Relaxed point defects in BaHoCuS3 (Cmcm)

Each is one defect in a periodic cell, named by the atoms that it adds and removes. Nearby atoms may have rearranged, and its site needn't be the most stable one. Unless it was free, the lattice is the bulk crystal's, which may come from another functional.

S in place of one Ba atom (Ba9Cu10Ho10S31, charge -3, atomic moments summing to 0.6 μB), loosely relaxed in r2SCAN:
60
Lattice="0 0 10.1772 -9.9874 -6.7629 0 9.9874 -6.7629 0" pbc="T T T"
Ho -5.964 -6.834 0.016
Ho 5.939 -6.833 0.017
Ho -0.014 -0.097 0.023
S -2.034 -11.981 0.543
S 2.007 -11.983 0.538
S 4.076 -4.953 0.579
S -4.107 -4.948 0.584
S -0.014 -4.846 0.565
Ba -3.258 -9.983 2.548
Ba 3.252 -9.99 2.542
S -5.892 -7.737 2.543
S 5.863 -7.735 2.544
S -1.999 -7.251 2.544
S 1.974 -7.264 2.544
Cu -8.025 -6.407 2.542
Cu 8.022 -6.402 2.545
Cu -4.121 -6.197 2.542
Cu 4.085 -6.188 2.545
Cu -0.005 -6.067 2.545
Ba -2.136 -3.341 2.543
Ba 2.114 -3.342 2.546
S -0.01 -1.009 2.544
S -0.004 -9.939 2.554
S -2.031 -11.981 4.546
S 2.007 -11.982 4.545
S 4.076 -4.952 4.51
S -4.106 -4.949 4.502
S -0.014 -4.847 4.524
Ho -5.964 -6.833 5.071
Ho 5.939 -6.833 5.07
Ho -1.98 -6.674 5.102
Ho 1.95 -6.677 5.099
Ho -0.011 -0.099 5.065
S -3.89 -8.545 5.735
S 3.864 -8.541 5.745
S -2.057 -1.869 5.737
S 2.033 -1.872 5.742
S -0.017 -8.411 5.783
S -0.011 -12.771 7.633
Ba -1.957 -10.27 7.632
Ba 1.916 -10.268 7.635
Cu -7.967 -7.278 7.633
Cu 7.951 -7.279 7.632
Cu -3.949 -7.21 7.632
Cu 3.91 -7.189 7.634
Cu -0.024 -7.099 7.636
S -5.997 -5.959 7.632
S 5.973 -5.963 7.633
S -2.04 -5.786 7.633
S 1.999 -5.781 7.634
Ba -4.073 -3.471 7.633
Ba 4.068 -3.478 7.632
Ba -0.027 -3.439 7.633
S -3.892 -8.545 9.529
S 3.861 -8.541 9.523
S -0.019 -8.413 9.49
S -2.059 -1.868 9.527
S 2.031 -1.872 9.524
Ho -1.982 -6.674 10.164
Ho 1.95 -6.674 10.168

S in place of one Ho atom (Ba10Cu10Ho9S31, charge +1), loosely relaxed in r2SCAN:
60
Lattice="0 0 10.1772 -9.9874 -6.7629 0 9.9874 -6.7629 0" pbc="T T T"
Ho -2.004 -6.776 0.018
Ho 1.993 -6.775 0.018
Ho -5.972 -6.606 0.041
Ho 5.96 -6.61 0.041
S -0.006 -0.482 0.096
S -3.951 -4.944 0.643
S 3.94 -4.941 0.642
S -2.108 -11.685 0.652
S 2.093 -11.682 0.651
S -0.005 -4.986 0.664
S -0.008 -0.79 2.256
Ba -0.005 -10.104 2.424
S -6.026 -7.63 2.522
S 6.009 -7.638 2.522
Cu -8.025 -6.297 2.517
Cu -4.001 -6.314 2.541
Cu 3.994 -6.313 2.538
Cu 7.996 -6.303 2.515
Ba -3.998 -10.036 2.566
Ba 3.983 -10.04 2.572
S -1.998 -7.632 2.556
S 1.991 -7.633 2.556
Cu -0.002 -6.339 2.571
Ba -2.005 -3.357 2.647
Ba 1.995 -3.354 2.647
S -1.995 -11.784 4.439
S 1.981 -11.781 4.441
S -4.007 -5.022 4.474
S -0.005 -5.02 4.491
S 3.996 -5.02 4.47
Ho -6.001 -6.774 5.07
Ho -1.994 -6.818 5.111
Ho 1.986 -6.816 5.111
Ho 5.988 -6.774 5.07
Ho -0.005 -13.453 5.172
S -4.001 -8.553 5.732
S 3.991 -8.553 5.732
S -1.982 -1.774 5.731
S 1.971 -1.771 5.733
S -0.004 -8.553 5.774
Ba -0.001 -3.557 7.515
Ba -4.052 -3.511 7.544
Ba 4.036 -3.514 7.541
S -0.004 -12.665 7.626
Cu -3.995 -7.218 7.64
Cu 3.989 -7.218 7.641
S -6.029 -5.939 7.628
S -2.017 -5.9 7.648
S 2.01 -5.9 7.648
S 6.02 -5.939 7.627
Ba -1.976 -10.251 7.733
Ba 1.97 -10.25 7.735
Cu -8.036 -7.221 7.664
Cu -0.002 -7.195 7.668
Cu 8.03 -7.22 7.662
S -4.079 -8.509 9.553
S -0.007 -8.519 9.573
S 4.064 -8.51 9.554
S -1.698 -1.618 9.647
S 1.682 -1.616 9.648

S in place of one Ho atom (Ba10Cu10Ho9S31, charge -1), loosely relaxed in r2SCAN:
60
Lattice="0 0 10.1772 -9.9874 -6.7629 0 9.9874 -6.7629 0" pbc="T T T"
Ho -2.003 -6.761 0.011
Ho -5.962 -6.597 0.055
S 0.131 -1.307 0.379
S -2.169 -11.661 0.62
S 0.001 -5.023 0.638
S 3.938 -4.972 0.621
S 2.193 -11.618 0.675
S -3.929 -4.966 0.673
Ba -0.002 -10.178 2.33
Ba -4.019 -10.054 2.538
S 1.983 -7.641 2.54
S 6.004 -7.607 2.513
Cu 3.975 -6.306 2.519
Cu 7.972 -6.235 2.492
Ba -1.952 -3.229 2.483
S 0.064 -0.634 2.473
Ba 4.039 -10.016 2.598
S -1.987 -7.652 2.553
S -5.999 -7.617 2.552
Cu -3.975 -6.31 2.56
Cu -0.008 -6.341 2.554
Cu -7.888 -6.19 2.561
Ba 1.97 -3.285 2.561
S -1.995 -11.734 4.436
S 3.961 -4.987 4.438
S 2.028 -11.716 4.507
S -3.966 -4.996 4.465
S -0.016 -4.985 4.452
Ho 5.995 -6.731 5.047
Ho -5.987 -6.754 5.094
Ho -1.991 -6.797 5.1
Ho 1.974 -6.778 5.087
Ho 0.008 -13.427 5.196
S -1.991 -1.737 5.636
S -3.993 -8.539 5.733
S 0 -8.53 5.749
S 3.981 -8.503 5.7
S 1.995 -1.745 5.745
Ba -4.06 -3.465 7.511
Cu -3.98 -7.216 7.637
Cu -0.007 -7.184 7.634
Cu 3.958 -7.181 7.609
Cu 7.97 -7.195 7.607
S -5.994 -5.909 7.638
S -2.009 -5.882 7.634
S 1.971 -5.851 7.621
S 5.966 -5.873 7.583
Ba 4.011 -3.465 7.598
Ba -0.052 -3.43 7.599
S -0.012 -12.719 7.681
Ba -1.974 -10.277 7.73
Ba 1.961 -10.274 7.708
Cu -8.002 -7.174 7.691
S -2.24 -1.868 9.38
S -0.011 -8.514 9.545
S 3.972 -8.497 9.504
S -4.036 -8.492 9.559
S 2.054 -1.742 9.572
Ho 6.017 -6.712 10.146
Ho 2.008 -6.764 10.168

S in place of one Ho atom (Ba10Cu10Ho9S31, charge -3), loosely relaxed in r2SCAN:
60
Lattice="0 0 10.1772 -9.9874 -6.7629 0 9.9874 -6.7629 0" pbc="T T T"
Ho 2.007 -6.783 0.012
Ho -5.982 -6.73 0.109
Ho -1.994 -6.695 0.068
S -2.204 -11.67 0.596
S 3.948 -5.056 0.683
S -3.926 -4.973 0.75
S 0.025 -4.974 0.707
S 2.314 -11.585 0.828
Ba -0.015 -10.245 2.324
Cu 7.99 -6.325 2.428
S 0.021 -0.818 2.387
Ba -4.005 -10.079 2.52
S 5.968 -7.632 2.532
Ba -1.974 -3.201 2.528
Ba 2.007 -3.224 2.511
S -1.957 -7.671 2.607
S 1.948 -7.696 2.576
S -5.948 -7.629 2.648
Cu 3.928 -6.376 2.562
Cu -7.966 -6.327 2.566
Cu -3.929 -6.338 2.617
Cu 0.004 -6.334 2.601
Ba 4.038 -10.051 2.718
S -2.033 -11.791 4.385
S 3.953 -5.007 4.439
S 1.983 -11.789 4.533
S -3.957 -5.009 4.519
S 0.004 -4.977 4.461
Ho -0.026 -0.084 4.9
Ho 1.945 -6.786 5.126
Ho 5.966 -6.772 5.055
Ho -1.944 -6.747 5.147
Ho -6.004 -6.755 5.158
S 3.931 -8.545 5.733
S -2.044 -1.824 5.65
S -0.018 -8.554 5.805
S -3.965 -8.496 5.775
S 1.994 -1.766 5.777
S -0.588 -12.521 7.292
Ba 4.01 -3.517 7.525
Cu 7.644 -7.316 7.578
Cu 3.84 -7.205 7.628
S 5.844 -5.906 7.587
Ba -4.047 -3.466 7.575
Cu -3.889 -7.152 7.688
Cu 0.002 -7.184 7.667
S -5.878 -5.908 7.693
S -1.933 -5.811 7.681
S 1.917 -5.821 7.651
Ba -2.131 -10.088 7.814
Cu -7.58 -7.426 7.761
Ba 1.839 -10.539 7.881
Ba 0.044 -3.096 8.082
S -9.414 -6.615 8.764
S 3.893 -8.542 9.503
S -2.297 -1.865 9.486
S -0.026 -8.511 9.584
S -3.933 -8.441 9.624
S 2.516 -2.067 9.685
Ho 5.987 -6.769 10.147

S in place of one Ho atom (Ba10Cu10Ho9S31, charge -2, atomic moments summing to 0.8 μB), loosely relaxed in r2SCAN:
60
Lattice="0 0 10.1772 -9.9874 -6.7629 0 9.9874 -6.7629 0" pbc="T T T"
Ho 2.005 -6.72 0.03
Ho 6.012 -6.731 0.04
S 2.237 -11.578 0.589
S -3.935 -4.971 0.604
S -0.005 -4.996 0.649
S 0.963 -1.3 0.586
S -2.213 -11.633 0.68
S 3.911 -4.971 0.708
Cu -8.195 -6.471 2.176
Ba -0.035 -10.194 2.291
Ba -1.995 -3.228 2.418
S -5.974 -7.611 2.462
S -1.999 -7.65 2.521
Cu -3.979 -6.302 2.503
Ba -4.052 -10.053 2.565
Ba 4.015 -10.026 2.563
S 1.937 -7.667 2.568
S 5.94 -7.609 2.594
Cu -0.028 -6.329 2.557
Cu 3.916 -6.345 2.573
Cu 7.845 -6.217 2.57
Ba 1.939 -3.281 2.749
S -0.244 -0.747 2.726
S 1.966 -11.845 4.215
S -3.974 -4.977 4.405
S -2.068 -11.687 4.54
S -0.029 -5.003 4.467
S 3.964 -5.031 4.497
Ho -5.995 -6.734 5.003
Ho -1.991 -6.759 5.073
Ho 1.946 -6.799 5.121
Ho 5.995 -6.773 5.13
Ho -0.058 -13.44 5.213
S -3.999 -8.488 5.691
S 2.007 -1.736 5.662
S -0.021 -8.55 5.758
S 3.943 -8.527 5.756
S -2.008 -1.75 5.769
Ba 4.069 -3.523 7.438
Cu -7.957 -7.082 7.509
S -5.965 -5.807 7.518
Cu -0.011 -7.181 7.629
Cu -3.975 -7.13 7.58
S -1.966 -5.824 7.609
S 1.948 -5.828 7.644
Ba -4.034 -3.41 7.61
S 0.022 -12.695 7.736
Ba -1.977 -10.307 7.721
Ba 1.968 -10.26 7.741
Cu 3.922 -7.173 7.655
Cu 8.001 -7.201 7.733
S 5.97 -5.907 7.654
Ba -0.027 -3.281 7.865
S 2.377 -1.788 9.22
S -3.962 -8.471 9.456
S -0.001 -8.507 9.543
S -2.257 -1.857 9.547
S 3.931 -8.484 9.555
Ho -1.997 -6.759 10.146
Ho -5.93 -6.637 10.109

S in place of one Cu atom (Ba10Cu9Ho10S31, charge +3), relaxed in r2SCAN:
60
Lattice="0 0 10.1772 -9.9874 -6.7629 0 9.9874 -6.7629 0" pbc="T T T"
Ho 0.003 -13.506 0.009
S -1.982 -11.729 0.631
S 1.99 -11.729 0.633
S -3.995 -4.979 0.602
S 4.001 -4.983 0.6
S 0.007 -5.113 0.904
Ba -4.015 -10.124 2.537
Ba 0.003 -10.075 2.543
Ba 4.023 -10.12 2.548
S -5.989 -7.575 2.544
S -2.225 -7.574 2.545
S 2.232 -7.574 2.538
S 5.995 -7.573 2.54
S -0.003 -6.396 2.533
Cu -8.012 -6.295 2.543
Cu -4.063 -6.266 2.543
Cu 4.072 -6.264 2.541
Cu 8.017 -6.296 2.541
Ba -2.098 -3.152 2.54
Ba 2.102 -3.155 2.546
S 0.003 -0.866 2.542
S -0.006 -5.123 4.17
S -1.985 -11.729 4.45
S 1.989 -11.73 4.455
S -3.997 -4.982 4.485
S 3.999 -4.981 4.481
Ho 0 -13.506 5.076
Ho -6.046 -6.741 5.095
Ho 6.05 -6.738 5.093
Ho -2.171 -6.856 5.187
Ho 2.171 -6.855 5.18
S -4.04 -8.559 5.743
S 4.045 -8.557 5.74
S 0.002 -8.454 5.675
S -1.979 -1.792 5.695
S 1.983 -1.793 5.697
S 0.003 -12.702 7.631
Ba -1.979 -10.281 7.633
Ba 1.982 -10.279 7.63
Cu -7.977 -7.238 7.632
Cu -4.005 -7.215 7.63
Cu 0.001 -7.177 7.629
Cu 4.007 -7.214 7.629
Cu 7.985 -7.236 7.629
S -6.008 -5.914 7.632
S 6.012 -5.914 7.629
S -1.967 -5.847 7.63
S 1.97 -5.847 7.628
Ba -3.984 -3.477 7.63
Ba 3.993 -3.479 7.63
Ba 0 -3.322 7.631
S -4.04 -8.556 9.52
S 4.047 -8.557 9.517
S 0.001 -8.449 9.587
S -1.978 -1.792 9.564
S 1.983 -1.793 9.566
Ho -2.169 -6.852 10.076
Ho 2.175 -6.854 10.074
Ho -6.045 -6.739 10.169
Ho 6.052 -6.739 10.166

S in place of one Cu atom (Ba10Cu9Ho10S31, charge +1), loosely relaxed in r2SCAN:
60
Lattice="0 0 10.1772 -9.9874 -6.7629 0 9.9874 -6.7629 0" pbc="T T T"
Ho -0.002 -13.504 0.027
Ho -2.189 -6.945 0.021
Ho -6.056 -6.757 0.008
Ho 6.007 -6.746 0.02
Ho 2.066 -6.759 0.081
S 1.992 -11.742 0.642
S -3.977 -5.027 0.616
S 0.497 -4.425 0.555
S -1.982 -11.745 0.657
S 4.041 -5.003 0.671
S -0.328 -5.818 1.836
Ba -2.027 -3.186 2.43
Ba -4.048 -10.186 2.605
Ba 4.044 -10.128 2.558
Ba 0.022 -10.013 2.562
S -2.221 -7.837 2.593
S 2.201 -7.761 2.561
S -5.986 -7.562 2.561
S 6.031 -7.609 2.566
Cu -8.011 -6.288 2.564
Cu -3.986 -6.318 2.559
Cu 4.037 -6.342 2.581
Cu 8.032 -6.299 2.576
S 0.02 -0.862 2.567
Ba 2.16 -3.148 2.764
S -0.036 -5.26 3.849
S -1.998 -11.759 4.497
S 1.997 -11.739 4.482
S 3.98 -5.061 4.527
S -3.947 -5.011 4.475
Ho 0.002 -13.497 5.099
Ho -2.117 -6.913 5.089
Ho 2.105 -6.949 5.076
Ho 6.031 -6.793 5.118
Ho -6.011 -6.718 5.106
S -0.011 -8.538 5.728
S -1.967 -1.803 5.727
S 1.988 -1.773 5.744
S -4.062 -8.568 5.765
S 4.041 -8.595 5.775
Ba -1.992 -10.267 7.642
Cu -7.975 -7.189 7.648
Cu -4.006 -7.215 7.641
Cu -0.007 -7.169 7.626
Cu 3.979 -7.213 7.649
Cu 7.996 -7.215 7.637
S -6.001 -5.88 7.648
S -1.993 -5.906 7.649
S 1.964 -5.905 7.599
S 6.003 -5.913 7.646
Ba 3.95 -3.521 7.637
Ba -0.019 -3.389 7.642
S 0.002 -12.665 7.652
Ba 1.98 -10.23 7.708
Ba -3.984 -3.481 7.674
S -4.076 -8.584 9.522
S 1.989 -1.761 9.538
S 3.998 -8.511 9.559
S -0.014 -8.447 9.596
S -1.99 -1.766 9.557

S in place of one Cu atom (Ba10Cu9Ho10S31, charge +2, atomic moments summing to 0.7 μB), loosely relaxed in r2SCAN:
60
Lattice="0 0 10.1772 -9.9874 -6.7629 0 9.9874 -6.7629 0" pbc="T T T"
Ho 0.005 -13.506 0.006
S -1.987 -11.746 0.623
S 1.997 -11.745 0.625
S -3.959 -5.009 0.62
S 3.978 -5.01 0.615
S 0.05 -4.837 0.735
Ba -4.042 -10.171 2.543
Ba 0.005 -10.039 2.545
S 2.209 -7.753 2.549
S -5.985 -7.569 2.544
S 5.992 -7.572 2.542
Cu -8.014 -6.298 2.544
Cu -3.974 -6.321 2.547
Cu 3.978 -6.319 2.543
Cu 8.02 -6.301 2.542
S -0.1 -5.946 2.473
Ba -2.091 -3.152 2.536
S 0.004 -0.866 2.542
Ba 4.038 -10.154 2.551
S -2.226 -7.788 2.553
Ba 2.111 -3.148 2.551
S 0.023 -4.914 4.269
S -1.989 -11.747 4.461
S 1.996 -11.746 4.465
S -3.959 -5.012 4.471
S 3.973 -5.012 4.476
Ho 0.002 -13.506 5.078
Ho -2.129 -6.89 5.122
Ho 2.13 -6.883 5.11
Ho -6.024 -6.751 5.096
Ho 6.03 -6.752 5.094
S 4.038 -8.562 5.745
S 0.002 -8.482 5.693
S -1.982 -1.786 5.707
S 1.99 -1.785 5.709
S -4.035 -8.564 5.751
S 0.004 -12.686 7.63
Ba -1.986 -10.264 7.638
Ba 1.992 -10.26 7.634
Cu -7.973 -7.217 7.629
Cu -3.988 -7.215 7.634
Cu 0.001 -7.179 7.636
Cu 3.99 -7.215 7.632
Cu 7.984 -7.22 7.627
S -5.995 -5.901 7.633
S -1.97 -5.884 7.632
S 1.972 -5.884 7.631
S 6.003 -5.906 7.631
Ba -3.977 -3.486 7.631
Ba 3.983 -3.492 7.632
Ba 0.002 -3.359 7.628
S -4.031 -8.558 9.521
S 4.036 -8.56 9.519
S -1.982 -1.783 9.55
S 0.001 -8.47 9.587
S 1.993 -1.781 9.55
Ho -2.131 -6.88 10.149
Ho 2.134 -6.875 10.153
Ho 6.032 -6.753 10.167
Ho -6.025 -6.748 10.171

Ba in place of one S atom (Ba11Cu10Ho10S29, charge +2), relaxed in r2SCAN:
60
Lattice="0 0 10.1772 -9.9874 -6.7629 0 9.9874 -6.7629 0" pbc="T T T"
Ho -5.933 -6.824 0.021
Ho 5.934 -6.826 0.02
Ho -2.001 -6.687 0.075
Ho 2.001 -6.688 0.074
S -2.067 -11.855 0.543
S 2.069 -11.854 0.546
S -3.994 -5.003 0.701
S 0.002 -5.007 0.737
S 3.995 -5.003 0.699
Ba -0.002 -10.043 1.574
Cu -8.01 -6.302 2.527
Cu 8.011 -6.301 2.526
Ba -2.003 -3.246 2.543
Ba 2.005 -3.246 2.544
S 0.001 -0.836 2.52
Ba -3.988 -10.051 2.567
Ba 3.99 -10.051 2.565
S -5.978 -7.606 2.585
S 5.979 -7.605 2.585
Cu -3.974 -6.302 2.608
Cu 3.975 -6.302 2.606
S -1.925 -7.682 2.7
S 1.927 -7.685 2.699
Cu 0.001 -6.344 2.678
S -1.992 -11.759 4.444
S 1.993 -11.762 4.448
S -4.046 -4.92 4.485
S 0.001 -4.886 4.491
S 4.048 -4.921 4.482
Ba 0.006 -9.486 4.794
Ho -5.967 -6.794 5.13
Ho 5.97 -6.793 5.129
Ho 0.001 -0.065 5.088
Ho -2.077 -6.501 5.185
Ho 2.08 -6.499 5.184
S -2.01 -1.768 5.731
S 2.013 -1.768 5.733
S -3.866 -8.505 5.76
S 3.866 -8.502 5.757
Cu 0.001 -7.401 7.205
S 0.001 -12.613 7.61
Cu -8.002 -7.204 7.636
Cu 8.005 -7.205 7.635
Ba -4.017 -3.457 7.649
Ba 4.017 -3.455 7.649
Cu -3.97 -7.234 7.692
Cu 3.971 -7.235 7.691
S -5.96 -5.949 7.664
S -2.018 -5.862 7.731
S 2.02 -5.862 7.731
S 5.962 -5.949 7.663
Ba 0.001 -3.484 7.659
Ba -2.116 -10.287 7.881
Ba 2.117 -10.287 7.88
S -0.001 -8.394 9.355
S -2.02 -1.799 9.535
S 2.022 -1.799 9.535
S -3.943 -8.543 9.637
S 3.944 -8.545 9.635
Ho 0.001 -0.13 10.112

Ba in place of one S atom (Ba11Cu10Ho10S29, charge +4), relaxed in r2SCAN:
60
Lattice="0 0 10.1772 -9.9874 -6.7629 0 9.9874 -6.7629 0" pbc="T T T"
Ho -5.954 -6.823 0.016
Ho 5.958 -6.821 0.015
Ho -2.032 -6.718 0.091
Ho 2.033 -6.717 0.09
S 2.056 -11.85 0.575
S -2.055 -11.848 0.568
S -3.98 -5.005 0.658
S 0.001 -5.043 0.693
S 3.982 -5.007 0.658
Ba -0.004 -10.098 1.748
Ba -3.96 -10.01 2.497
Ba 3.966 -10.014 2.495
Cu -8.008 -6.291 2.55
Ba -1.979 -3.221 2.488
Ba 1.98 -3.219 2.48
S -0.004 -0.814 2.515
S -5.999 -7.589 2.581
S 6 -7.587 2.582
Cu 0.002 -6.351 2.637
Cu -4.019 -6.28 2.57
Cu 4.018 -6.282 2.571
Cu 8.001 -6.279 2.552
S -1.936 -7.658 2.702
S 1.936 -7.663 2.706
S -1.925 -11.652 4.431
S 1.934 -11.662 4.425
S -4.136 -4.851 4.426
S 4.141 -4.845 4.423
S -0.002 -5.033 4.554
Ba 0.033 -9.382 5.096
Ho -6.029 -6.773 5.107
Ho 6.034 -6.763 5.105
Ho -2.261 -6.398 5.074
Ho 2.264 -6.383 5.071
Ho 0.001 -0.03 5.064
S -3.804 -8.496 5.747
S 3.794 -8.491 5.745
S -2.007 -1.752 5.697
S 2.007 -1.756 5.699
S 0.001 -12.599 7.593
Cu -8.001 -7.203 7.613
Cu 8 -7.201 7.612
S -5.92 -5.985 7.646
S 5.922 -5.981 7.645
Ba -4.004 -3.415 7.637
Ba 0.001 -3.413 7.608
Ba 4.001 -3.416 7.647
Cu -3.95 -7.263 7.685
Cu 3.952 -7.26 7.682
S -2.008 -5.883 7.663
S 2.007 -5.882 7.665
Cu 0.001 -6.834 7.845
Ba -2.209 -10.417 7.979
Ba 2.215 -10.423 7.999
S 0 -8.533 9.291
S -2.011 -1.793 9.514
S 2.01 -1.791 9.517
S -3.963 -8.541 9.634
S 3.966 -8.538 9.634
Ho -0.002 -0.113 10.109

Ba in place of one S atom (Ba11Cu10Ho10S29, charge -2), relaxed in r2SCAN:
60
Lattice="0 0 10.1772 -9.9874 -6.7629 0 9.9874 -6.7629 0" pbc="T T T"
Ho -6.034 -6.761 0.015
Ho 6.029 -6.761 0.007
Ho 0.001 0 0.291
S 4.056 -5.051 0.494
S -4.069 -5.046 0.497
S -0.002 -5.035 0.495
S -2.018 -11.762 0.717
S 2.014 -11.756 0.719
Ba -2.216 -3.404 2.043
Ba 2.199 -3.387 2.03
Cu 0.001 -6.352 2.405
Ba -3.993 -10.06 2.514
Ba -0.006 -10.059 2.509
Ba 3.994 -10.058 2.507
S -5.935 -7.618 2.542
S -1.997 -7.616 2.461
S 1.99 -7.623 2.46
S 5.938 -7.606 2.532
Cu -4.004 -6.331 2.471
Cu 3.991 -6.328 2.465
Cu -8.384 -6.394 2.697
Cu 8.366 -6.401 2.709
Ba 0.009 -2.146 3.868
S 0.001 -5.078 4.317
S -3.979 -4.966 4.366
S 3.982 -4.973 4.364
S 2.077 -11.553 4.515
S -2.078 -11.54 4.527
Ho -2.028 -6.751 5.01
Ho 2.024 -6.753 5.006
Ho 6.056 -6.722 5.039
Ho -6.038 -6.71 5.051
Ho -0.004 -13.072 5.192
S -4.024 -8.485 5.691
S -0.001 -8.501 5.662
S 4.029 -8.495 5.681
S -2.007 -1.665 5.935
S 2.017 -1.637 5.921
Ba -2.02 -10.177 7.608
Ba 2.01 -10.177 7.608
Cu -4.019 -7.167 7.595
Cu -0.001 -7.171 7.559
Cu 4.04 -7.186 7.589
S -2.003 -5.872 7.561
S 2.01 -5.883 7.558
S 5.992 -5.851 7.625
S -5.987 -5.849 7.637
Ba -4.005 -3.436 7.592
Ba 3.997 -3.433 7.59
S -0.001 -12.551 7.83
Cu -8.025 -7.035 7.759
Cu 8.021 -7.044 7.757
Ba 0.005 -3.441 7.796
S -4.026 -8.539 9.484
S -0.007 -8.541 9.451
S 4.023 -8.542 9.485
S -1.975 -1.751 9.579
S 1.984 -1.755 9.563
Ho -2.007 -6.794 10.084
Ho 1.999 -6.8 10.083

Ba in place of one S atom (Ba11Cu10Ho10S29, charge +3, atomic moments summing to 0.4 μB), relaxed in r2SCAN:
60
Lattice="0 0 10.1772 -9.9874 -6.7629 0 9.9874 -6.7629 0" pbc="T T T"
Ho -5.935 -6.814 0.02
Ho 5.937 -6.815 0.02
Ho -1.999 -6.7 0.081
Ho 2 -6.7 0.08
S -2.063 -11.84 0.548
S 2.066 -11.838 0.549
S -3.976 -5.002 0.677
S 0.002 -5.018 0.72
S 3.978 -5.003 0.676
Ba -0.001 -10.066 1.66
Ba -3.987 -10.024 2.531
Ba 3.989 -10.024 2.529
Cu -8.005 -6.292 2.527
Cu 8.003 -6.29 2.528
Ba -1.989 -3.224 2.507
Ba 1.993 -3.223 2.506
S 0 -0.815 2.513
S -5.981 -7.59 2.583
S 5.982 -7.59 2.583
Cu -3.983 -6.289 2.589
Cu 3.983 -6.29 2.589
S -1.923 -7.668 2.71
S 1.924 -7.671 2.711
Cu 0.001 -6.339 2.675
S -1.965 -11.707 4.427
S 1.967 -11.71 4.427
S -4.077 -4.881 4.457
S 0.001 -4.91 4.506
S 4.08 -4.881 4.455
Ba 0.009 -9.425 4.933
Ho -5.988 -6.779 5.12
Ho 5.991 -6.777 5.119
Ho -2.153 -6.434 5.134
Ho 2.155 -6.431 5.133
Ho 0.002 -0.041 5.076
S -2.011 -1.747 5.723
S 2.015 -1.748 5.723
S -3.827 -8.488 5.753
S 3.828 -8.485 5.751
Cu 0.001 -7.097 7.502
S 0.002 -12.592 7.601
Cu -7.991 -7.185 7.626
Cu 7.993 -7.184 7.626
Ba -4.01 -3.429 7.648
Ba 0.002 -3.444 7.648
Cu -3.964 -7.241 7.689
Cu 3.966 -7.241 7.688
S -5.933 -5.951 7.658
S 5.935 -5.951 7.657
S -1.996 -5.869 7.706
S 1.997 -5.869 7.706
Ba 4.01 -3.429 7.65
Ba -2.159 -10.339 7.935
Ba 2.161 -10.339 7.938
S -0.001 -8.462 9.353
S -2.018 -1.781 9.526
S 2.02 -1.781 9.526
S -3.947 -8.534 9.642
S 3.948 -8.535 9.641
Ho 0.001 -0.112 10.107

Ba in place of one Ho atom (Ba11Cu10Ho9S30, charge -1), relaxed in r2SCAN:
60
Lattice="0 0 10.1772 -9.9874 -6.7629 0 9.9874 -6.7629 0" pbc="T T T"
Ho -5.96 -6.764 0.001
Ho -1.995 -6.764 0.001
Ho 1.993 -6.764 -0.001
Ho 5.957 -6.764 -0.001
Ba -0.003 -0.001 0.001
S -3.955 -5.009 0.639
S -0.001 -4.991 0.64
S 3.954 -5.007 0.637
S -2.223 -11.644 0.729
S 2.219 -11.645 0.735
Ba -0.007 -10.1 2.516
S -1.991 -7.642 2.549
S 1.988 -7.644 2.549
Cu -3.984 -6.315 2.546
Cu -0.001 -6.334 2.545
Cu 3.981 -6.314 2.545
Ba -2.015 -3.306 2.537
Ba 2.009 -3.307 2.536
Ba -4.034 -10.054 2.603
Ba 4.041 -10.052 2.607
S -5.981 -7.635 2.553
S 5.978 -7.636 2.551
Cu -7.956 -6.333 2.58
Cu 7.937 -6.318 2.582
S -0.003 -0.972 2.704
S -2.018 -11.751 4.471
S 2.013 -11.756 4.466
S -3.977 -5.009 4.469
S -0.002 -4.993 4.453
S 3.974 -5.007 4.468
Ho -5.999 -6.764 5.089
Ho -1.982 -6.765 5.089
Ho 1.98 -6.764 5.09
Ho 5.996 -6.763 5.088
Ho -0.003 -0.002 5.088
S -3.977 -8.522 5.711
S -0.001 -8.534 5.726
S 3.975 -8.52 5.71
S -2.018 -1.776 5.709
S 2.016 -1.773 5.71
S -0.003 -12.555 7.473
Ba -2.01 -10.223 7.643
Ba 2.008 -10.22 7.641
Cu -7.952 -7.194 7.596
Cu -3.983 -7.213 7.631
Cu -0.001 -7.196 7.634
Cu 3.981 -7.213 7.631
Cu 7.948 -7.2 7.595
S -5.979 -5.891 7.626
S -1.99 -5.886 7.629
S 1.988 -5.887 7.629
S 5.977 -5.894 7.625
Ba -4.038 -3.478 7.57
Ba 4.033 -3.481 7.574
Ba -0.002 -3.43 7.661
S -2.224 -1.883 9.442
S 2.217 -1.881 9.444
S -3.958 -8.521 9.537
S -0.002 -8.537 9.54
S 3.954 -8.52 9.537
